Relaxed crystal structures

Li2CuCo2O6 (C2/m), relaxed in r2SCAN+U:
{"group": "C2/m", "cell": {"a": 4.833, "b": 8.528, "c": 4.993, "beta": 107.79}, "sites": [["Li", "4g", 0, 0.1666, 0], ["Cu", "2c", 0, 0, 0.5], ["Co", "4h", 0, 0.3335, 0.5], ["O", "4i", 0.2578, 0, 0.2931], ["O", "8j", 0.2315, 0.175, 0.7133]]}

CoNbO4 (C2/m), no spin, relaxed in r2SCAN+U:
{"group": "C2/m", "cell": {"a": 12.075, "b": 3.803, "c": 6.455, "beta": 107.86}, "sites": [["Co", "4i", 0.2052, 0, 0.3283], ["Nb", "4i", 0.1049, 0, 0.7365], ["O", "4i", 0.1438, 0, 0.026], ["O", "4i", 0.2639, 0, 0.6396], ["O", "4i", 0.0569, 0, 0.3625], ["O", "4i", 0.3587, 0, 0.3024]]}

CoSnO3 (R-3), relaxed in r2SCAN+U:
{"group": "R-3", "cell": {"a": 5.306, "c": 14.066}, "sites": [["Co", "6c", 0, 0, 0.3602], ["Sn", "6c", 0, 0, 0.1482], ["O", "18f", 0.3045, 0.0079, 0.2482]]}

TeO2 (P41212), no spin, relaxed in r2SCAN+U:
{"group": "P4_12_12", "cell": {"a": 4.845, "c": 7.7}, "sites": [["Te", "4a", 0.0299, 0.0299, 0], ["O", "8b", 0.1392, 0.2618, 0.1841]]}
